Relaxed surfaces of MnCo3B4 (Pm)

Miller indices refer to the conventional cell with roughly a = 4.0 Å, b = 3.0 Å, c = 5.3 Å, beta = 90.4°. A slab's termination, or an adsorbate's site, needn't be the most stable one. Unless it was free, the lattice is the bulk crystal's, which may come from another functional.

A (001) slab (8 B, 6 Co and 2 Mn atoms, net moment 6.9 μB), relaxed in RPBE with the first 8 atoms held:
16
Lattice="3.0452 0 0 0 3.9776 0 0 0 24.1277" pbc="T T F"
Co 0 3.084 6.069
B 0 1.09 6.628
B 1.523 0.156 6.794
Co 1.523 2.004 7.738
Mn 0 3.973 8.539
B 0 1.995 9.321
B 1.523 2.934 9.685
Co 1.523 0.972 10.416
Co 0 2.966 11.23
B 0 0.973 11.96
B 1.523 3.964 12.276
Co 1.523 1.942 13.105
Mn 0 3.93 13.887
B 0 2.066 14.877
B 1.523 2.91 15.016
Co 1.523 0.937 15.543

A (001) slab with H added as an adsorbate (32 B, 24 Co, 1 H and 8 Mn atoms, net moment 27.3 μB), relaxed in RPBE with the first 32 atoms held:
65
Lattice="6.0903 3.9776 0 -6.0903 3.9776 0 0 0 24.1277" pbc="T T F"
Co -4.568 4.934 6.086
Co -1.523 4.934 6.086
Co 1.523 4.934 6.086
Co 4.568 4.934 6.086
B -1.523 2.93 6.611
B 1.523 2.93 6.611
B -1.523 6.907 6.611
B 1.523 6.907 6.611
B -3.045 2.086 6.754
B 0 2.086 6.754
B 3.045 2.086 6.754
B 0 6.063 6.754
Mn -3.045 3.95 7.741
Mn 0 3.95 7.741
Mn 3.045 3.95 7.741
Mn 0 7.927 7.741
Co -1.523 1.965 8.523
Co 1.523 1.965 8.523
Co -1.523 5.942 8.523
Co 1.523 5.942 8.523
B -4.568 3.989 9.338
B -1.523 3.989 9.338
B 1.523 3.989 9.338
B 4.568 3.989 9.338
B 0 0.974 9.678
B -3.045 4.951 9.678
B 0 4.951 9.678
B 3.045 4.951 9.678
Co -3.045 2.967 10.416
Co 0 2.967 10.416
Co 3.045 2.967 10.416
Co 0 6.945 10.416
Co -4.571 4.947 11.216
Co 4.571 4.947 11.216
Co -1.524 4.951 11.214
Co 1.524 4.951 11.214
B -1.524 2.933 11.962
B 1.524 2.933 11.962
B -1.525 6.913 11.966
B 1.525 6.913 11.966
B -3.04 1.989 12.308
B 0 1.998 12.298
B 3.04 1.989 12.308
B 0 5.977 12.301
Mn 0 0.002 13.131
Mn -3.043 3.968 13.098
Mn 0 3.974 13.091
Mn 3.043 3.968 13.098
Co -1.497 1.994 13.899
Co 1.497 1.994 13.899
Co -1.533 5.982 13.89
Co 1.533 5.982 13.89
B -4.571 4.112 14.843
B -1.525 4.135 14.807
B 1.525 4.135 14.807
B 4.571 4.112 14.843
B -3.061 5.064 14.993
B 0 5.062 14.996
B 3.061 5.064 14.993
B 0 1.103 15.228
Co 0 7.022 15.541
Co -3.018 3.08 15.562
Co 0 3.12 15.599
Co 3.018 3.08 15.562
H 0 1.685 16.419

A (001) slab with H added as an adsorbate (32 B, 24 Co, 1 H and 8 Mn atoms, net moment 26.6 μB), relaxed in RPBE with the first 32 atoms held:
65
Lattice="6.0903 3.9776 0 -6.0903 3.9776 0 0 0 24.1277" pbc="T T F"
Co -4.568 4.934 6.086
Co -1.523 4.934 6.086
Co 1.523 4.934 6.086
Co 4.568 4.934 6.086
B -1.523 2.93 6.611
B 1.523 2.93 6.611
B -1.523 6.907 6.611
B 1.523 6.907 6.611
B -3.045 2.086 6.754
B 0 2.086 6.754
B 3.045 2.086 6.754
B 0 6.063 6.754
Mn -3.045 3.95 7.741
Mn 0 3.95 7.741
Mn 3.045 3.95 7.741
Mn 0 7.927 7.741
Co -1.523 1.965 8.523
Co 1.523 1.965 8.523
Co -1.523 5.942 8.523
Co 1.523 5.942 8.523
B -4.568 3.989 9.338
B -1.523 3.989 9.338
B 1.523 3.989 9.338
B 4.568 3.989 9.338
B 0 0.974 9.678
B -3.045 4.951 9.678
B 0 4.951 9.678
B 3.045 4.951 9.678
Co -3.045 2.967 10.416
Co 0 2.967 10.416
Co 3.045 2.967 10.416
Co 0 6.945 10.416
Co -1.518 4.949 11.213
Co 1.523 4.949 11.219
Co 4.563 4.949 11.213
Co -4.568 4.953 11.201
B 1.523 6.925 11.947
B -1.527 2.925 11.98
B 1.523 2.928 11.958
B -1.518 6.903 11.98
B -3.043 1.997 12.302
B -0.007 1.979 12.306
B -3.038 5.957 12.306
B -0.003 5.974 12.302
Mn -3.048 3.974 13.092
Mn -0.017 3.968 13.09
Mn 3.062 3.968 13.09
Mn 0.002 7.952 13.092
Co 1.523 5.936 13.838
Co 1.523 2.041 13.889
Co -1.556 2.009 13.953
Co -1.489 5.986 13.953
B -4.568 4.169 14.697
B 1.523 4.103 14.812
B -1.552 4.094 14.853
B 4.597 4.094 14.853
B -0.009 1.093 14.974
B -0.002 5.046 15.015
B 3.048 5.046 15.015
B -3.036 5.071 14.974
Co -3.209 3.077 15.588
Co 0.004 3.077 15.57
Co 3.041 3.077 15.57
Co 0.163 7.055 15.588
H 1.523 6.929 16.611

A (001) slab with H added as an adsorbate (32 B, 24 Co, 1 H and 8 Mn atoms, net moment 27.8 μB), relaxed in RPBE with the first 32 atoms held:
65
Lattice="6.0903 3.9776 0 -6.0903 3.9776 0 0 0 24.1277" pbc="T T F"
Co -3.045 3.084 6.069
Co 0 3.084 6.069
Co 3.045 3.084 6.069
Co 0 7.061 6.069
B 0 1.09 6.628
B -3.045 5.067 6.628
B 0 5.067 6.628
B 3.045 5.067 6.628
B -4.568 4.134 6.794
B -1.523 4.134 6.794
B 1.523 4.134 6.794
B 4.568 4.134 6.794
Co -1.523 2.004 7.738
Co 1.523 2.004 7.738
Co -1.523 5.981 7.738
Co 1.523 5.981 7.738
Mn -3.045 3.973 8.539
Mn 0 3.973 8.539
Mn 3.045 3.973 8.539
Mn 0 7.951 8.539
B -3.045 1.995 9.321
B 0 1.995 9.321
B 3.045 1.995 9.321
B 0 5.973 9.321
B -1.523 2.934 9.685
B 1.523 2.934 9.685
B -1.523 6.912 9.685
B 1.523 6.912 9.685
Co -4.568 4.949 10.416
Co -1.523 4.949 10.416
Co 1.523 4.949 10.416
Co 4.568 4.949 10.416
Co -3.044 2.965 11.229
Co 0.002 2.964 11.227
Co 3.044 2.964 11.227
Co -0.001 6.943 11.229
B 0.003 0.973 11.958
B -3.048 4.951 11.958
B -0.001 4.95 11.957
B 3.046 4.95 11.957
B -4.568 3.969 12.281
B -1.52 3.967 12.278
B 1.523 3.961 12.28
B 4.565 3.967 12.278
Co -1.513 1.947 13.114
Co 1.523 1.949 13.135
Co -1.533 5.925 13.114
Co 1.523 5.917 13.104
Mn -3.04 3.933 13.882
Mn 0.012 3.933 13.89
Mn 3.033 3.933 13.89
Mn -0.005 7.911 13.882
B 0.013 2.041 14.847
B 3.032 2.041 14.847
B -3.039 2.07 14.849
B -0.007 6.047 14.849
B -1.508 2.911 15.016
B -1.537 6.888 15.016
B 1.523 6.882 15.004
B 1.523 2.936 15.238
Co -4.568 4.889 15.533
Co -1.513 4.917 15.549
Co 4.558 4.917 15.549
Co 1.523 4.951 15.597
H 1.523 3.528 16.429

A (001) slab with Cl added as an adsorbate (32 B, 1 Cl, 24 Co and 8 Mn atoms, net moment 25.7 μB), relaxed in RPBE with the first 32 atoms held:
65
Lattice="6.0903 3.9776 0 -6.0903 3.9776 0 0 0 24.1277" pbc="T T F"
Co -4.568 4.934 6.086
Co -1.523 4.934 6.086
Co 1.523 4.934 6.086
Co 4.568 4.934 6.086
B -1.523 2.93 6.611
B 1.523 2.93 6.611
B -1.523 6.907 6.611
B 1.523 6.907 6.611
B -3.045 2.086 6.754
B 0 2.086 6.754
B 3.045 2.086 6.754
B 0 6.063 6.754
Mn -3.045 3.95 7.741
Mn 0 3.95 7.741
Mn 3.045 3.95 7.741
Mn 0 7.927 7.741
Co -1.523 1.965 8.523
Co 1.523 1.965 8.523
Co -1.523 5.942 8.523
Co 1.523 5.942 8.523
B -4.568 3.989 9.338
B -1.523 3.989 9.338
B 1.523 3.989 9.338
B 4.568 3.989 9.338
B 0 0.974 9.678
B -3.045 4.951 9.678
B 0 4.951 9.678
B 3.045 4.951 9.678
Co -3.045 2.967 10.416
Co 0 2.967 10.416
Co 3.045 2.967 10.416
Co 0 6.945 10.416
Co -4.568 4.952 11.218
Co -1.528 4.952 11.211
Co 1.523 4.951 11.203
Co 4.573 4.952 11.211
B 1.523 2.95 11.947
B -1.52 2.929 11.974
B -1.525 6.906 11.974
B 1.523 6.903 11.963
B -0.001 1.997 12.301
B 3.046 1.997 12.301
B -0.008 5.955 12.305
B 3.053 5.955 12.305
Mn -3.034 3.969 13.088
Mn -0.007 3.973 13.099
Mn 3.052 3.973 13.099
Mn -0.011 7.946 13.088
Co -1.484 2.011 13.942
Co 1.523 1.986 13.858
Co -1.562 5.989 13.942
Co 1.523 6.004 13.893
B 1.523 4.12 14.652
B -4.568 4.13 14.818
B -1.502 4.099 14.833
B 4.547 4.099 14.833
B -0.003 1.078 14.996
B -3.043 5.056 14.996
B -0.004 5.074 14.951
B 3.049 5.074 14.951
Co -3.051 3.081 15.555
Co 0.108 3.108 15.631
Co 2.937 3.108 15.631
Co 0.006 7.059 15.555
Cl 1.523 3.008 17.441
